Relaxed structures from a DFT study of an O vacancy near the interface of amorphous HfO2 on amorphous InGaZn4O7

They can include metastable forms and reference structures, such as a clean host or a free molecule. Learned potentials proposed many of the starting structures, and made any amorphous part.

A reaction's end (Ga11HHf40In11O156Zn44, charge +1), relaxed in r2SCAN:
263
Lattice="11 0 0 0 11 0 0 0 26.5684" pbc="T T T"
O 4.525 8.704 0.131
O 7.324 8.903 0.18
O 0.076 7.323 0.616
O 2.939 6.675 0.683
In 1.854 2.498 0.772
Zn 1.929 8.324 0.937
Zn 7.327 7.034 1.037
H 4.801 8.456 1.042
O 9.726 9.612 0.976
Zn 0.079 10.978 1.047
Zn 5.705 1.749 1.133
O 1.462 4.464 1.347
O 6.1 5.526 1.369
O 1.81 10.08 1.468
O 5.398 10.844 1.466
In 7.753 10.388 1.635
O 0.17 1.723 2.002
Zn 3.513 10.8 2.041
Zn 4.528 6.533 2.132
Zn 10.11 8.047 2.235
O 2.956 1.733 2.378
O 5.759 2.913 2.622
Zn 7.009 4.346 2.618
O 8.969 3.991 2.655
O 8.463 7.13 2.678
Ga 9.603 2.319 2.849
O 8.589 0.782 2.916
Zn 1.591 5.128 3.115
Zn 5.343 8.504 3.318
In 3.959 3.2 3.601
O 3.583 5.467 3.562
O 6.939 9.66 3.588
Zn 1.288 1.693 3.67
O 0.201 6.392 3.669
O 4.17 10.169 3.906
O 10.29 9.091 3.962
In 9.119 5.636 4.073
Zn 5.83 0.174 4.309
O 1.935 3.484 4.312
Zn 9.757 10.995 4.388
O 2.298 8.171 4.544
O 10.318 1.896 4.602
O 7.147 4.804 4.572
Zn 8.265 8.681 4.596
Ga 0.471 7.875 4.749
O 1.579 0.237 5.023
O 5.069 1.968 5.001
Ga 3.503 6.726 4.958
Ga 2.856 9.871 5.134
Zn 6.461 3.258 5.417
O 5.146 7.418 5.473
O 8.332 7.098 5.654
Zn 1.106 4.526 5.796
O 10.121 4.889 5.843
Zn 6.579 6.071 6.025
O 8.871 10.316 6.016
Zn 9.668 2.991 6.125
O 2.464 5.931 6.323
O 6.027 10.79 6.328
Ga 1.234 1.249 6.543
O 0.182 7.86 6.569
Zn 4.695 1.244 6.747
O 7.837 2.351 6.684
Zn 5.394 8.933 6.74
O 5.41 4.494 6.819
Ga 7.7 0.437 6.906
O 0.612 2.936 6.914
O 3.368 9.39 6.877
In 9.531 6.5 7.311
Zn 10.236 9.527 7.277
O 2.89 1.061 7.408
O 0.101 0.269 7.628
Zn 3.782 5.138 7.619
Zn 1.965 7.58 7.659
O 7.697 5.457 7.963
O 6.362 8.265 8.304
In 6.643 3.604 8.378
Ga 2.71 10.417 8.449
O 5.271 1.992 8.467
O 7.707 0.221 8.715
Zn 0.698 3.843 8.692
O 10.78 5.553 8.719
O 9.431 8.376 8.693
O 3.495 6.852 8.835
O 1.475 9.085 8.832
O 2.655 4.099 8.936
Zn 3.333 2.285 9.196
Ga 0.252 0.896 9.374
Zn 4.657 8.316 9.438
Zn 5.765 0.529 9.628
In 6.781 6.417 9.575
O 4.228 10.215 9.584
O 2.048 0.738 9.815
O 10.699 2.571 9.773
In 7.733 9.314 9.769
O 5.364 4.872 9.986
In 10.949 8.94 10.296
Zn 8.306 1.319 10.415
O 7.393 3.087 10.383
O 10.103 10.886 10.353
In 3.317 5.494 10.491
Ga 10.331 5.887 10.451
O 6.097 7.973 10.818
O 8.473 6.099 10.85
O 4.099 2.064 11.026
O 0.569 7.105 11.043
O 6.937 10.964 11.084
Zn 5.594 3.335 11.343
O 8.97 8.854 11.473
In 3.326 10.964 11.523
Zn 8.446 4.241 11.612
Zn 10.792 2.591 11.737
O 10.448 4.524 11.707
O 1.573 9.792 11.919
O 2.305 4.584 12.101
O 3.723 6.927 12.053
Zn 2.059 7.953 12.17
Zn 9.427 10.612 12.247
O 9.099 1.588 12.296
Zn 2.764 2.645 12.397
Zn 8.319 7.372 12.516
Ga 5.193 7.957 12.531
O 4.734 9.739 12.562
Zn 6.39 10.79 12.942
O 1.029 1.805 12.963
O 5.139 4.014 13.144
Zn 0.558 5.438 13.08
O 6.562 7.054 13.397
O 3.732 0.933 13.455
O 8.171 4.104 13.533
Zn 3.473 5.082 13.656
Zn 1.034 10.857 13.692
O 6.542 1.621 13.785
O 1.384 7.115 13.772
Ga 8.277 2.272 13.861
Zn 6.476 5.109 13.933
O 9.552 6.659 13.856
O 10.194 9.968 13.901
O 7.162 9.618 14.313
O 2.945 3.188 14.399
Zn 10.735 8.114 14.35
O 10.915 4.258 14.63
Zn 4.073 10.263 14.596
Hf 4.806 2.239 14.688
O 4.516 8.228 14.732
O 2.171 9.729 14.875
Hf 1.118 2.677 14.979
O 9.31 1.54 15.199
Hf 9.249 5.252 15.308
O 3.087 5.761 15.447
Hf 2.572 7.725 15.41
Hf 8.751 10.321 15.419
Hf 6.504 7.874 15.531
O 0.967 0.851 15.621
O 7.226 5.909 15.582
O 4.755 0.701 16.031
O 5.07 3.782 16.05
O 8.462 8.352 16.136
O 8.146 3.768 16.206
O 0.636 7.931 16.168
O 7.536 0.466 16.59
O 10.256 9.986 16.691
O 1.804 3.306 16.803
Hf 1.308 10.265 16.886
O 5.362 6.598 17.021
Hf 3.338 4.646 17.137
O 9.745 6.02 17.081
O 5.875 9.12 17.051
Hf 8.71 2.1 17.224
O 2.901 8.79 17.17
Hf 6.56 4.75 17.349
Hf 10.114 8.002 17.513
Hf 5.82 0.09 17.685
O 1.905 0.688 18.123
O 10.21 3.522 18.066
Hf 4.452 7.959 18.191
O 10.104 1.035 18.323
O 7.227 2.909 18.337
O 2.925 6.259 18.337
Hf 0.867 2.307 18.511
O 4.853 4.32 18.501
O 7.643 5.886 18.743
O 0.417 9.301 18.704
O 8.744 8.702 18.951
O 4.668 9.929 18.993
O 7.428 0.315 19.067
O 5.069 1.55 19.232
O 2.265 3.845 19.19
Hf 9.539 5.141 19.161
O 0.136 6.693 19.201
Hf 9.284 10.653 19.622
O 5.524 7.409 19.867
Hf 4.133 3.302 20.096
Hf 1.772 5.716 20.054
Hf 7.592 7.654 20.233
Hf 7.154 2.058 20.315
O 8.599 3.687 20.411
O 0.539 2.04 20.508
Hf 1.063 8.918 20.508
Hf 4.326 0.056 20.58
O 2.644 7.58 20.671
O 2.365 10.411 20.699
O 10.883 4.7 20.793
O 8.912 1.193 20.894
O 8.938 6.433 20.908
O 5.859 3.518 21.106
O 10.803 10.435 21.1
O 3.281 1.766 21.157
O 3.401 4.941 21.28
O 8.314 9.568 21.341
O 6.117 0.599 21.483
Hf 9.958 2.817 21.593
Hf 4.602 7.456 21.73
Hf 1.522 0.882 21.897
O 4.729 9.488 21.854
O 6.699 7.951 22.12
O 10.845 8.009 22.115
O 1.293 5.955 22.43
Hf 10.122 5.922 22.461
Hf 6.664 10.028 22.619
O 7.787 2.626 22.736
O 1.489 3.089 22.833
O 5.571 5.973 22.79
Hf 6.445 4.155 22.967
Hf 9.899 9.968 22.957
O 10.761 1.149 23.074
O 1.38 9.767 23.058
Hf 2.698 4.541 23.174
O 10.142 4.003 23.279
O 8.128 5.582 23.331
O 3.436 7.495 23.411
O 4.505 3.521 23.581
Hf 1.37 7.734 23.568
O 8.226 10.963 23.632
O 2.584 0.885 23.688
O 8.661 8.414 23.956
Hf 7.019 7.137 24.114
O 5.714 0.764 24.338
O 5.908 8.973 24.365
Hf 7.74 1.673 24.641
Hf 0.236 2.627 24.587
O 10.839 6.823 24.59
Hf 4.027 1.908 24.77
O 2.386 5.763 24.871
O 10.71 9.685 24.883
O 7.042 3.69 25.015
Hf 1.817 10.535 24.995
Zn 8.881 4.702 25.147
O 9.458 2.102 25.337
O 2.214 3.078 25.325
O 5.564 6.256 25.367
Hf 3.849 7.214 25.435
O 2.137 8.543 25.382
O 3.672 0.087 25.84
O 10.73 4.303 25.784
Hf 9.573 8.268 25.818
O 8.313 6.565 25.863
Hf 5.676 10.306 25.938
O 0.853 1.002 26.015
Zn 5.744 4.473 26.319
Hf 0.997 5.678 26.38
O 7.172 0.735 26.486
O 4.68 2.819 26.451

A reaction's end (Ga11HHf40In11O156Zn44, charge +1), relaxed in r2SCAN:
263
Lattice="11 0 0 0 11 0 0 0 26.5684" pbc="T T T"
O 4.338 8.645 0.088
O 0.027 7.184 0.575
O 2.941 6.555 0.661
In 1.602 2.489 0.793
O 6.791 8.958 0.794
Zn 2.452 8.436 0.925
O 9.689 9.52 0.879
Zn 0.07 10.875 0.993
Zn 7.333 7.095 1.11
Zn 5.942 1.745 1.371
O 1.358 4.451 1.389
O 6.103 5.592 1.363
O 1.753 10.032 1.521
O 5.194 10.918 1.548
In 7.925 10.484 1.606
O 10.916 1.631 1.985
Zn 4.532 6.613 2.127
Zn 3.345 10.965 2.136
Zn 10.169 7.974 2.172
O 7.855 1.387 2.387
O 2.696 1.817 2.437
Zn 5.478 8.911 2.409
O 5.54 3.141 2.628
Ga 9.34 2.36 2.749
O 8.914 4.121 2.657
Zn 6.933 4.422 2.67
O 8.46 7.241 2.774
Zn 1.513 5.194 3.101
O 3.488 5.551 3.547
O 7.003 9.85 3.541
In 3.795 3.233 3.628
Zn 1.049 1.818 3.672
O 0.148 6.458 3.683
O 10.28 9.15 3.918
O 3.993 10.456 3.982
In 9.075 5.684 4.099
Zn 5.77 0.174 4.302
O 1.787 3.549 4.342
Zn 8.223 8.668 4.432
O 10.033 1.875 4.495
O 7.119 4.857 4.634
H 5.417 7.702 4.619
O 2.233 8.253 4.56
Zn 10.158 10.937 4.692
Ga 0.41 7.934 4.762
Ga 3.341 6.768 4.923
O 4.995 2.029 5.006
O 1.299 0.244 5.066
Ga 2.757 9.96 5.166
Zn 6.367 3.301 5.385
O 5.07 7.416 5.5
O 8.28 7.183 5.68
Zn 1.013 4.591 5.823
O 10.048 4.928 5.864
Zn 9.565 3.023 6.08
O 8.899 10.375 6.067
Zn 6.649 6.038 6.178
O 2.394 5.965 6.32
O 5.998 10.819 6.341
Ga 1.198 1.292 6.617
O 0.143 7.916 6.585
Zn 4.676 1.29 6.739
O 7.765 2.391 6.705
Ga 7.678 0.467 6.903
O 0.501 2.956 6.892
O 5.375 4.537 6.86
Zn 5.313 9.041 6.896
O 3.308 9.412 6.888
In 9.5 6.562 7.324
O 2.865 1.059 7.379
Zn 10.183 9.56 7.356
Zn 3.732 5.177 7.613
O 0.083 0.291 7.691
Zn 1.921 7.615 7.69
O 7.673 5.492 7.979
In 6.619 3.613 8.387
O 6.254 8.248 8.361
O 5.227 2.012 8.483
Ga 2.692 10.435 8.481
O 7.665 0.228 8.717
Zn 0.645 3.869 8.681
O 10.768 5.597 8.705
O 9.383 8.39 8.734
O 3.457 6.853 8.773
O 2.604 4.117 8.934
O 1.445 9.117 8.874
Zn 3.325 2.328 9.216
Ga 0.251 0.931 9.424
Zn 5.758 0.535 9.617
In 6.759 6.452 9.608
O 4.213 10.222 9.611
Zn 4.563 8.274 9.678
O 2.056 0.788 9.814
O 10.678 2.605 9.789
In 7.698 9.34 9.82
O 5.345 4.913 10.021
In 10.908 8.976 10.323
Zn 8.304 1.345 10.419
O 7.385 3.116 10.383
Ga 10.329 5.923 10.445
O 10.074 10.931 10.372
In 3.29 5.539 10.469
O 8.479 6.108 10.846
O 6.241 8.044 10.894
O 4.081 2.125 11.045
O 0.563 7.14 11.033
O 6.934 0.02 11.097
Zn 5.589 3.371 11.356
In 3.343 0.017 11.541
O 8.997 8.892 11.505
Zn 8.467 4.258 11.607
O 3.763 7.329 11.578
O 10.489 4.561 11.697
Zn 10.78 2.626 11.756
O 1.558 9.891 11.932
Zn 2.048 8.04 12.115
O 2.411 4.705 12.174
O 9.099 1.62 12.311
Zn 9.443 10.654 12.277
Zn 2.763 2.696 12.415
Zn 8.315 7.392 12.507
Ga 5.202 8.022 12.585
O 4.776 9.822 12.595
O 1.035 1.863 12.965
Zn 6.444 10.828 12.962
Zn 0.591 5.477 13.071
O 5.153 4.014 13.178
O 6.566 7.03 13.386
O 3.727 0.979 13.46
O 8.2 4.119 13.523
O 1.463 7.148 13.712
Zn 1.06 10.886 13.702
O 6.57 1.638 13.824
Zn 3.501 4.987 13.814
O 9.583 6.672 13.836
Ga 8.301 2.295 13.893
Zn 6.505 5.104 13.937
O 10.226 9.98 13.909
Zn 10.771 8.121 14.314
O 7.202 9.599 14.296
O 2.935 3.172 14.434
O 10.942 4.287 14.611
O 4.536 8.159 14.61
Zn 4.096 10.285 14.576
Hf 4.82 2.233 14.708
O 2.22 9.74 14.868
Hf 1.099 2.68 15.001
O 9.365 1.553 15.203
Hf 9.276 5.264 15.298
Hf 2.602 7.729 15.382
Hf 8.786 10.302 15.425
O 3.066 5.76 15.512
Hf 6.545 7.859 15.517
O 0.986 0.837 15.604
O 7.26 5.902 15.581
O 4.771 0.68 16.02
O 5.059 3.781 16.057
O 0.664 7.915 16.114
O 8.492 8.335 16.129
O 8.176 3.758 16.188
O 7.565 0.461 16.565
O 10.288 9.969 16.696
O 1.803 3.306 16.816
Hf 1.348 10.255 16.874
O 5.391 6.591 17.001
O 5.877 9.116 16.992
O 9.794 6.003 17.07
O 2.95 8.767 17.138
Hf 8.738 2.095 17.223
Hf 3.345 4.641 17.201
Hf 6.594 4.734 17.353
Hf 10.174 7.973 17.506
Hf 5.849 0.076 17.672
O 1.938 0.686 18.1
O 10.23 3.507 18.058
Hf 4.489 7.934 18.181
O 10.138 1.02 18.313
O 7.242 2.882 18.321
O 2.978 6.264 18.391
Hf 0.889 2.293 18.512
O 4.891 4.306 18.513
O 0.513 9.249 18.644
O 7.682 5.84 18.717
O 8.811 8.664 18.943
O 7.455 0.288 19.04
O 4.717 9.9 18.975
O 5.098 1.519 19.213
O 2.301 3.834 19.191
Hf 9.563 5.121 19.163
O 0.172 6.676 19.201
Hf 9.303 10.628 19.593
O 5.606 7.423 19.85
Hf 4.18 3.269 20.099
Hf 1.785 5.679 20.108
Hf 7.181 2.023 20.319
Hf 7.649 7.687 20.283
O 8.625 3.648 20.391
O 0.584 2.026 20.506
Hf 1.111 8.883 20.469
Hf 4.367 0.017 20.569
O 2.403 10.39 20.643
O 2.677 7.555 20.728
O 10.906 4.675 20.779
O 8.941 1.147 20.875
O 8.937 6.395 20.945
O 10.835 10.386 21.045
O 5.886 3.458 21.118
O 3.328 1.729 21.156
O 3.487 4.934 21.259
O 8.316 9.538 21.3
O 6.149 0.561 21.467
Hf 9.976 2.771 21.577
Hf 4.676 7.393 21.704
Hf 1.573 0.836 21.869
O 4.736 9.456 21.867
O 10.939 7.948 22.048
O 6.716 7.965 22.162
O 1.365 5.884 22.373
Hf 10.165 5.909 22.481
O 7.815 2.566 22.713
O 5.688 5.905 22.691
Hf 6.621 10.023 22.686
O 1.593 3.081 22.855
Hf 9.908 9.902 22.883
O 10.809 1.124 23.01
Hf 6.481 4.088 23.002
O 1.48 9.704 22.993
O 10.231 3.949 23.237
Hf 2.811 4.52 23.16
O 3.572 7.443 23.411
O 8.234 5.498 23.451
Hf 1.526 7.679 23.465
O 4.559 3.463 23.612
O 8.27 10.901 23.588
O 2.531 0.889 23.708
O 8.842 8.284 23.804
Hf 7.11 7.101 24.123
O 5.69 0.627 24.28
Hf 0.38 2.528 24.527
O 10.953 6.749 24.508
O 6.071 8.922 24.49
Hf 7.707 1.53 24.656
O 2.456 5.707 24.823
O 10.728 9.746 24.802
Hf 4.062 1.862 24.857
Zn 9.027 4.22 24.949
Hf 1.805 10.47 24.949
O 7.085 3.59 25.012
O 9.464 2.14 25.195
O 5.623 6.132 25.293
O 2.079 8.451 25.323
O 2.312 2.985 25.427
Hf 3.942 7.143 25.446
O 10.885 4.197 25.733
Hf 9.841 8.128 25.668
O 3.6 0.057 25.845
O 8.224 6.96 25.924
O 0.806 0.943 25.999
Hf 5.534 10.198 26.063
O 7.204 0.497 26.381
O 4.963 2.648 26.448
Zn 5.828 4.411 26.362
Hf 1.083 5.661 26.369

A reaction's end (Ga11HHf40In11O156Zn44, charge +1), relaxed in r2SCAN:
263
Lattice="11 0 0 0 11 0 0 0 26.5684" pbc="T T T"
O 4.351 8.671 0.219
O 0.073 7.205 0.57
O 2.979 6.579 0.679
In 1.511 2.519 0.845
O 6.805 8.966 0.817
O 9.709 9.513 0.848
Zn 2.419 8.453 0.907
Zn 0.083 10.872 1.001
Zn 7.368 7.1 1.103
Zn 5.942 1.784 1.41
O 1.375 4.497 1.444
O 6.124 5.604 1.356
O 5.173 10.969 1.521
O 1.754 10.042 1.552
In 7.974 10.507 1.575
O 10.873 1.628 2.001
Zn 4.432 6.322 2.027
Zn 3.323 0.013 2.148
Zn 10.193 7.956 2.182
O 7.822 1.429 2.328
Zn 5.51 9.096 2.366
O 2.651 1.835 2.473
O 5.446 3.22 2.586
O 8.893 4.134 2.67
Zn 6.911 4.42 2.701
Ga 9.308 2.374 2.771
O 8.459 7.253 2.766
H 4.795 7.757 2.915
Zn 1.507 5.213 3.176
O 7.044 9.909 3.519
O 3.479 5.552 3.619
Zn 1.016 1.827 3.706
In 3.763 3.225 3.688
O 0.126 6.475 3.675
O 10.307 9.151 3.907
O 4.02 10.429 3.95
In 9.056 5.699 4.121
Zn 5.786 0.178 4.339
O 1.766 3.552 4.391
Zn 8.203 8.669 4.427
O 10.007 1.861 4.499
O 7.103 4.853 4.643
O 2.27 8.225 4.565
Zn 10.168 10.919 4.707
Ga 0.439 7.934 4.765
O 5.011 2.008 4.997
Ga 3.461 6.79 5.027
O 1.318 0.248 5.067
Ga 2.776 9.944 5.147
Zn 6.358 3.311 5.438
O 8.293 7.184 5.658
O 5.043 7.324 5.746
Zn 1.011 4.607 5.887
O 10.043 4.923 5.869
Zn 9.559 3.023 6.098
Zn 6.546 6.103 6.112
O 8.91 10.362 6.078
O 6.014 10.803 6.345
O 2.376 5.975 6.374
Ga 1.205 1.293 6.625
O 0.138 7.903 6.578
Zn 4.686 1.269 6.748
O 7.768 2.38 6.707
Zn 5.362 8.956 6.754
Ga 7.69 0.459 6.915
O 0.479 2.944 6.907
O 5.34 4.452 6.864
O 3.304 9.457 6.879
In 9.469 6.555 7.324
O 2.868 1.1 7.399
Zn 10.202 9.538 7.365
Zn 3.743 5.183 7.627
O 0.106 0.269 7.693
Zn 1.916 7.591 7.69
O 7.626 5.503 7.952
O 6.344 8.308 8.347
In 6.602 3.611 8.393
O 5.239 1.985 8.486
Ga 2.676 10.434 8.461
O 7.699 0.238 8.729
Zn 0.639 3.856 8.706
O 10.73 5.572 8.715
O 9.411 8.365 8.743
O 2.598 4.109 8.931
O 3.464 6.869 8.869
O 1.453 9.088 8.867
Zn 3.326 2.317 9.21
Ga 0.24 0.907 9.43
Zn 4.634 8.33 9.463
Zn 5.753 0.52 9.621
In 6.74 6.432 9.604
O 4.202 10.227 9.589
O 2.043 0.759 9.825
O 10.668 2.58 9.796
In 7.711 9.322 9.795
O 5.329 4.878 9.995
In 10.943 8.942 10.346
Zn 8.28 1.342 10.412
O 7.375 3.111 10.386
O 10.091 10.878 10.378
In 3.281 5.496 10.497
Ga 10.3 5.905 10.454
O 8.445 6.11 10.859
O 6.057 7.974 10.856
O 4.085 2.083 11.036
O 0.558 7.096 11.066
O 6.92 10.972 11.089
Zn 5.581 3.347 11.351
O 8.947 8.855 11.496
In 3.324 10.976 11.527
Zn 8.424 4.257 11.629
O 10.425 4.542 11.711
Zn 10.775 2.618 11.762
O 1.574 9.791 11.923
O 2.279 4.584 12.102
O 3.713 6.895 12.101
Zn 2.069 7.957 12.186
Zn 9.395 10.629 12.247
O 9.081 1.605 12.286
Zn 2.755 2.655 12.402
Zn 8.306 7.372 12.543
Ga 5.172 7.949 12.581
O 4.715 9.739 12.572
Zn 6.375 10.787 12.941
O 1.021 1.822 12.967
O 5.142 4.018 13.148
Zn 0.546 5.457 13.076
O 6.554 7.028 13.418
O 3.719 0.941 13.453
O 8.178 4.112 13.553
Zn 3.483 5.116 13.627
Zn 1.039 10.87 13.692
O 6.543 1.62 13.776
O 1.386 7.124 13.784
Ga 8.274 2.281 13.86
O 9.561 6.663 13.872
O 10.203 9.978 13.873
Zn 6.48 5.087 13.976
Zn 10.744 8.132 14.336
O 7.162 9.597 14.283
O 2.955 3.205 14.401
O 10.927 4.274 14.637
Zn 4.077 10.268 14.599
Hf 4.81 2.24 14.677
O 4.52 8.217 14.718
O 2.182 9.732 14.879
Hf 1.133 2.699 14.981
O 9.318 1.536 15.18
Hf 9.281 5.27 15.349
O 3.109 5.767 15.435
Hf 2.577 7.726 15.425
Hf 8.742 10.337 15.37
Hf 6.507 7.853 15.53
O 0.98 0.865 15.601
O 7.263 5.902 15.61
O 4.761 0.696 16.018
O 5.106 3.777 16.029
O 8.47 8.354 16.113
O 8.199 3.768 16.227
O 0.644 7.956 16.165
O 7.533 0.476 16.541
O 10.247 10.015 16.626
O 1.827 3.325 16.809
Hf 1.311 10.29 16.869
O 5.378 6.58 17.019
O 5.875 9.112 17.014
Hf 3.387 4.639 17.11
O 9.819 6.04 17.131
Hf 8.729 2.078 17.22
O 2.904 8.786 17.191
Hf 6.599 4.726 17.372
Hf 10.092 8.05 17.468
Hf 5.844 0.079 17.661
O 1.94 0.712 18.087
O 10.245 3.53 18.073
Hf 4.467 7.935 18.197
O 10.151 1.047 18.301
O 7.243 2.871 18.33
O 2.967 6.232 18.307
Hf 0.906 2.323 18.513
O 4.882 4.275 18.495
O 7.681 5.814 18.74
O 0.325 9.407 18.655
O 8.745 8.68 18.927
O 7.491 0.296 19.01
O 4.727 9.893 18.969
O 5.093 1.506 19.215
O 2.309 3.812 19.228
Hf 9.556 5.12 19.185
O 0.285 6.863 19.339
Hf 9.358 10.62 19.564
O 5.636 7.434 19.844
Hf 4.183 3.246 20.088
Hf 1.853 5.695 20.071
Hf 7.196 1.995 20.31
Hf 7.655 7.712 20.311
O 8.637 3.645 20.387
Hf 1.06 8.779 20.381
O 0.611 2.016 20.523
Hf 4.342 10.986 20.55
O 2.763 7.59 20.59
O 2.382 10.325 20.551
O 10.938 4.691 20.755
O 8.969 1.126 20.862
O 8.976 6.418 20.936
O 5.893 3.429 21.114
O 10.868 10.355 21.062
O 3.314 1.686 21.171
O 3.576 5.032 21.193
O 8.339 9.527 21.303
O 6.153 0.524 21.44
Hf 9.992 2.749 21.575
Hf 4.678 7.395 21.672
Hf 1.569 0.729 21.818
O 4.695 9.458 21.887
O 10.931 8.008 22.097
O 6.698 7.995 22.186
O 1.409 5.991 22.331
Hf 10.234 5.898 22.444
O 7.846 2.545 22.692
O 5.702 5.899 22.689
Hf 6.547 10.057 22.736
Hf 9.845 9.899 22.843
O 10.837 1.166 22.963
O 1.733 3.327 22.975
Hf 6.536 4.083 22.974
O 1.664 9.742 22.994
Hf 2.977 4.728 23.147
O 10.285 3.954 23.212
O 8.264 5.505 23.419
O 3.547 7.356 23.368
Hf 1.512 7.748 23.493
O 4.621 3.491 23.63
O 8.247 10.902 23.584
O 2.375 1.045 23.751
O 8.789 8.315 23.839
Hf 7.116 7.075 24.108
O 5.697 0.573 24.242
Hf 0.523 2.529 24.479
O 10.968 6.738 24.515
O 5.911 8.828 24.534
Hf 7.752 1.546 24.663
O 10.794 9.666 24.713
Hf 4.051 1.915 24.854
Zn 9.115 4.191 24.914
O 2.527 5.739 24.89
Hf 1.816 10.506 24.947
O 7.159 3.611 24.987
O 9.528 2.135 25.121
O 5.619 6.121 25.3
O 2.152 8.482 25.335
Hf 4.003 7.24 25.439
O 2.389 2.953 25.578
O 10.971 4.158 25.742
Hf 9.846 8.114 25.659
O 3.621 0.056 25.779
O 8.236 6.936 25.92
O 0.793 0.93 26.014
Hf 5.536 10.215 26.057
O 7.244 0.445 26.337
Zn 5.884 4.413 26.322
O 5.093 2.613 26.392
Hf 1.124 5.657 26.383
